Relaxed surfaces of Ca2SiO4 (Pnma)

Miller indices refer to the conventional cell with roughly a = 11.2 Å, b = 6.8 Å, c = 5.1 Å. A slab's termination, or an adsorbate's site, needn't be the most stable one. Unless it was free, the lattice is the bulk crystal's, which may come from another functional.

A (010) slab (16 Ca, 32 O and 8 Si atoms), relaxed in r2SCAN:
56
Lattice="5.0755 0 0 0 11.2065 0 0 0 28.5167" pbc="T T F"
Ca 0.223 0.545 7.828
O 1.464 9.729 7.847
O 0.528 2.942 8.283
O 0.799 5.825 8.908
O 3.891 10.302 9.091
Si 0.218 4.304 9.214
Ca 0.149 8.033 9.154
Si 2.258 10.193 9.187
O 1.641 0.497 9.449
O 3.702 4.399 9.405
Ca 2.502 2.575 9.615
O 1.662 9.289 10.431
O 1.037 3.911 10.636
Ca 2.465 5.769 10.598
Ca 0.038 11.065 11.032
O 4.111 7.539 11.154
O 3.647 1.714 11.377
O 4.016 5.224 12.415
Ca 0.011 3.186 12.549
O 1.259 6.696 12.473
Si 4.708 6.716 12.453
O 1.313 0.972 12.644
Ca 2.494 8.733 12.638
Si 2.938 1.014 12.682
O 3.606 10.707 12.701
O 4.052 7.426 13.797
O 3.569 1.791 13.978
Ca 2.545 5.567 14.09
Ca 0.007 0.037 14.426
O 1.031 3.812 14.539
O 1.514 9.384 14.72
Si 0.4 4.589 15.835
O 1.068 6.103 15.816
O 3.851 4.631 15.873
Ca 5.031 8.076 15.879
Ca 2.549 2.417 15.968
O 3.796 10.114 16.043
O 1.479 0.379 16.101
Si 2.17 10.093 16.064
O 1.109 3.889 17.139
O 1.573 9.271 17.363
Ca 2.576 5.744 17.485
O 3.575 1.692 17.881
Ca 5.003 11.041 17.919
O 4.199 7.521 18.086
Ca 5.04 3.029 18.902
O 1.164 1.205 19.112
O 4.178 5.107 19.068
Si 2.756 1.3 19.303
Si 4.796 6.617 19.33
O 1.353 6.508 19.426
Ca 2.687 8.777 19.363
O 3.337 10.984 19.608
O 3.066 2.662 20.233
Ca 2.76 5.058 20.689
O 4.002 7.081 20.67

A (010) slab (48 Ca, 96 O and 24 Si atoms), relaxed in r2SCAN with the first 68 atoms held:
168
Lattice="10.151 0 0 0 11.2065 0 0 0 35.265" pbc="T T F"
O 3.568 1.819 13.884
O 8.643 1.819 13.884
O 4.045 7.422 13.884
O 9.121 7.422 13.884
Ca 0 0 14.258
Ca 5.075 0 14.258
Ca 2.538 5.603 14.258
Ca 7.613 5.603 14.258
O 1.03 3.784 14.633
O 6.106 3.784 14.633
O 1.507 9.388 14.633
O 6.583 9.388 14.633
O 1.508 0.438 15.945
O 6.584 0.438 15.945
Ca 2.587 2.458 15.945
Ca 7.663 2.458 15.945
Si 0.369 4.523 15.945
Si 5.445 4.523 15.945
O 3.819 4.564 15.945
O 8.895 4.564 15.945
O 1.03 6.041 15.945
O 6.105 6.041 15.945
Ca 5.026 8.061 15.945
Ca 10.102 8.061 15.945
Si 2.168 10.126 15.945
Si 7.244 10.126 15.945
O 3.794 10.167 15.945
O 8.87 10.167 15.945
O 1.03 3.784 17.258
O 6.106 3.784 17.258
O 1.507 9.388 17.258
O 6.583 9.388 17.258
Ca 0 0 17.632
Ca 5.075 0 17.632
Ca 2.538 5.603 17.632
Ca 7.613 5.603 17.632
O 3.568 1.819 18.007
O 8.643 1.819 18.007
O 4.045 7.422 18.007
O 9.121 7.422 18.007
O 1.281 1.039 19.32
O 6.357 1.039 19.32
Si 2.907 1.08 19.32
Si 7.983 1.08 19.32
Ca 0.049 3.145 19.32
Ca 5.125 3.145 19.32
O 4.046 5.165 19.32
O 9.121 5.165 19.32
O 1.256 6.643 19.32
O 6.332 6.643 19.32
Si 4.706 6.683 19.32
Si 9.782 6.683 19.32
Ca 2.488 8.748 19.32
Ca 7.564 8.748 19.32
O 3.567 10.768 19.32
O 8.643 10.768 19.32
O 3.568 1.819 20.632
O 8.643 1.819 20.632
O 4.045 7.422 20.632
O 9.121 7.422 20.632
Ca 0 0 21.007
Ca 5.075 0 21.007
Ca 2.538 5.603 21.007
Ca 7.613 5.603 21.007
O 1.03 3.784 21.381
O 6.106 3.784 21.381
O 1.507 9.388 21.381
O 6.583 9.388 21.381
Ca 7.513 5.219 7.534
Ca 5.176 10.822 7.534
O 0.647 3.427 8.036
O 6.147 3.594 7.977
O 1.891 9.03 8.036
O 6.541 9.197 7.977
O 6.647 0.343 9.038
O 6.042 5.946 9.038
O 1.755 0.4 9.091
O 0.782 6.003 9.091
Si 5.406 4.392 9.233
Si 0.236 4.475 9.167
O 8.716 4.545 9.202
Si 7.282 9.995 9.233
Si 2.301 10.079 9.167
O 3.973 10.149 9.202
Ca 2.339 2.533 9.311
O 3.816 4.354 9.294
Ca 0.199 8.137 9.311
O 8.872 9.957 9.294
Ca 7.645 2.427 9.416
Ca 5.044 8.03 9.416
O 6.155 3.793 10.577
O 0.923 3.882 10.576
O 6.533 9.396 10.577
O 1.615 9.485 10.576
Ca 0.068 0.038 10.701
Ca 2.47 5.641 10.701
Ca 5.088 0.062 10.881
Ca 7.6 5.665 10.881
O 3.573 1.837 11.267
O 8.681 1.811 11.267
O 4.008 7.414 11.267
O 9.116 7.441 11.267
O 1.285 1.045 12.544
O 6.389 1.04 12.543
O 3.997 5.163 12.54
O 1.252 6.648 12.544
O 6.3 6.643 12.543
O 8.691 10.767 12.54
Si 2.909 1.081 12.565
Si 8.017 1.06 12.572
Ca 0.054 3.166 12.594
Ca 5.09 3.166 12.59
O 9.09 5.177 12.565
Si 4.672 6.663 12.572
Si 9.78 6.685 12.565
Ca 2.484 8.77 12.594
Ca 7.599 8.769 12.59
O 3.599 10.78 12.565
O 1.485 0.433 22.677
O 6.528 0.433 22.747
Ca 2.588 2.433 22.663
Ca 7.625 2.448 22.677
Si 0.373 4.525 22.697
Si 5.48 4.539 22.701
O 3.85 4.564 22.69
O 8.902 4.553 22.739
O 1.053 6.037 22.677
O 6.161 6.036 22.747
Ca 10.101 8.037 22.663
Ca 5.064 8.052 22.677
Si 2.165 10.128 22.697
Si 7.209 10.142 22.701
O 3.787 10.156 22.739
O 8.839 10.167 22.69
O 1.059 3.795 24.005
O 6.11 3.763 24
O 1.478 9.398 24.005
O 6.579 9.366 24
Ca 10.089 0.015 24.312
Ca 2.6 5.619 24.312
Ca 7.67 5.502 24.625
Ca 5.018 11.105 24.625
O 3.464 1.658 24.677
O 8.659 1.891 24.705
O 9.224 7.261 24.677
O 4.03 7.495 24.705
Ca 4.918 3.056 25.816
Ca 7.77 8.659 25.816
O 1.061 0.977 26.047
Si 7.92 1.191 26.011
O 6.324 1.28 25.969
Ca 0.007 3.163 25.966
O 4.217 5.213 26.006
O 1.477 6.58 26.047
Si 4.768 6.794 26.011
O 6.364 6.884 25.969
Ca 2.53 8.767 25.966
O 8.472 10.816 26.006
Si 2.7 1.207 26.096
Si 9.988 6.81 26.096
O 9.367 5.319 26.378
O 3.322 10.922 26.378
O 2.929 2.533 27.038
O 9.76 8.136 27.038
O 8.722 1.785 27.315
O 3.967 7.388 27.315
Ca 2.745 5.57 27.579
Ca 9.944 11.173 27.579

A (010) slab (24 Ca, 48 O and 12 Si atoms), relaxed in r2SCAN with the first 34 atoms held:
84
Lattice="5.0755 0 0 0 11.2065 0 0 0 35.265" pbc="T T F"
O 3.568 1.819 13.884
O 4.045 7.422 13.884
Ca 0 0 14.258
Ca 2.538 5.603 14.258
O 1.03 3.784 14.633
O 1.507 9.388 14.633
O 1.508 0.438 15.945
Ca 2.587 2.458 15.945
Si 0.369 4.523 15.945
O 3.819 4.564 15.945
O 1.03 6.041 15.945
Ca 5.026 8.061 15.945
Si 2.168 10.126 15.945
O 3.794 10.167 15.945
O 1.03 3.784 17.258
O 1.507 9.388 17.258
Ca 0 0 17.632
Ca 2.538 5.603 17.632
O 3.568 1.819 18.007
O 4.045 7.422 18.007
O 1.281 1.039 19.32
Si 2.907 1.08 19.32
Ca 0.049 3.145 19.32
O 4.046 5.165 19.32
O 1.256 6.643 19.32
Si 4.706 6.683 19.32
Ca 2.488 8.748 19.32
O 3.567 10.768 19.32
O 3.568 1.819 20.632
O 4.045 7.422 20.632
Ca 0 0 21.007
Ca 2.538 5.603 21.007
O 1.03 3.784 21.381
O 1.507 9.388 21.381
Ca 0.211 0.508 7.775
O 1.45 9.706 7.808
O 0.486 2.955 8.285
O 0.798 5.826 8.942
O 3.885 10.27 9.048
Si 2.251 10.175 9.141
Si 0.198 4.31 9.234
Ca 0.127 8.002 9.182
O 1.652 0.492 9.378
O 3.684 4.429 9.436
Ca 2.488 2.593 9.559
O 1.654 9.288 10.398
O 1.02 3.896 10.646
Ca 2.444 5.737 10.686
Ca 0.03 11.104 10.949
O 4.11 7.514 11.227
O 3.651 1.736 11.3
O 3.986 5.216 12.517
Si 4.695 6.699 12.543
O 1.303 0.999 12.56
Si 2.927 1.041 12.594
Ca 0.011 3.204 12.577
O 1.246 6.672 12.558
Ca 2.499 8.715 12.605
O 3.577 10.722 12.605
O 1.448 0.387 22.748
Ca 2.549 2.399 22.688
Si 0.389 4.562 22.671
O 3.841 4.604 22.705
O 1.039 6.087 22.66
Ca 5.037 8.095 22.66
Si 2.157 10.11 22.722
O 3.784 10.138 22.707
O 1.113 3.868 23.965
O 1.572 9.295 24.038
Ca 2.568 5.706 24.316
O 3.558 1.707 24.619
Ca 4.981 11.073 24.579
O 4.191 7.522 24.867
Ca 5.025 3.01 25.706
O 1.147 1.174 25.829
O 4.189 5.111 25.887
Si 2.735 1.293 26.031
Si 4.788 6.635 26.124
Ca 2.665 8.808 26.083
O 1.348 6.54 26.217
O 3.336 10.984 26.323
O 3.024 2.648 26.98
Ca 2.748 5.096 27.49
O 3.987 7.103 27.457
